Orthorhombic Y3CTe from first principles

The starting structure is a guess, made by putting other elements into another crystal's structure, and relaxing or resizing it with learned potentials.

Method
Our DFT code relaxed the cell in r2SCAN, with our DFT code's soft PAW datasets, plane waves to 500 eV, Gaussian smearing of 0.1 eV. That geometry also served for the hybrid HSE06 (our DFT code). A copy was also relaxed with PBEsol (our DFT code).

Computing times, on virtual CPUs of a shared AMD EPYC server
Method | k-points | One run
r2SCAN (our DFT code) | 8×8×3 | 62 s on 1 CPU
r2SCAN (VASP) | 8×8×3 | not given
PBEsol (our DFT code) | 8×8×3 | 33 s on 1 CPU
r2SCAN+SOC (our DFT code) | 8×8×3 | 2.5 min on 2 CPUs
HSE06 (our DFT code) | 8×8×3 | 1.9 min on 8 CPUs
HISS (our DFT code) | 8×8×3 | 90 s on 8 CPUs
One run is the wall time to compute the 10-atom cell from scratch, at fixed geometry with those k-points, plus any analysis of its bands, orbitals and charges, which differs between methods.

The formation energy's elemental references include diamond-cubic C. HSE06 tends to make a metal's bands too wide and its moments too large, so a GGA is often nearer to measurement. The density of states is a broadened average over interpolated bands, and can be 20% or more from the value at the Fermi level itself.

Structure
The crystal is orthorhombic (Cmcm). Its primitive cell in extended XYZ format, in Å:
10
Lattice="1.9341 -6.2771 0 1.9341 6.2771 0 0 0 9.7033" pbc="T T T"
C 0 0 0
C 0 0 4.852
Y 1.934 -5.677 2.426
Y 1.934 5.677 7.277
Y 1.934 -1.537 0.443
Y 1.934 1.537 9.261
Y 1.934 1.537 5.294
Y 1.934 -1.537 4.409
Te 1.934 3.129 2.426
Te 1.934 -3.129 7.277

Properties
Formation energy (eV/atom): r2SCAN gives −0.948, PBEsol gives −0.828
Volume per atom (Å³): r2SCAN gives 23.56, PBEsol gives 22.58
Bulk modulus (GPa): PBEsol gives 80
Density of states at E_F (states/eV per atom): r2SCAN gives 0.67, HSE06 gives 0.50, PBEsol gives 0.81
Shear modulus (GPa): PBEsol gives 53
Debye temperature from elasticity (K): PBEsol gives 349

It has no band gap in r2SCAN, and the states at the Fermi level are mainly Y d. It has none in HSE06 or HISS either.

Stability
At 0 K, PBEsol finds no imaginary vibration at the zone centre.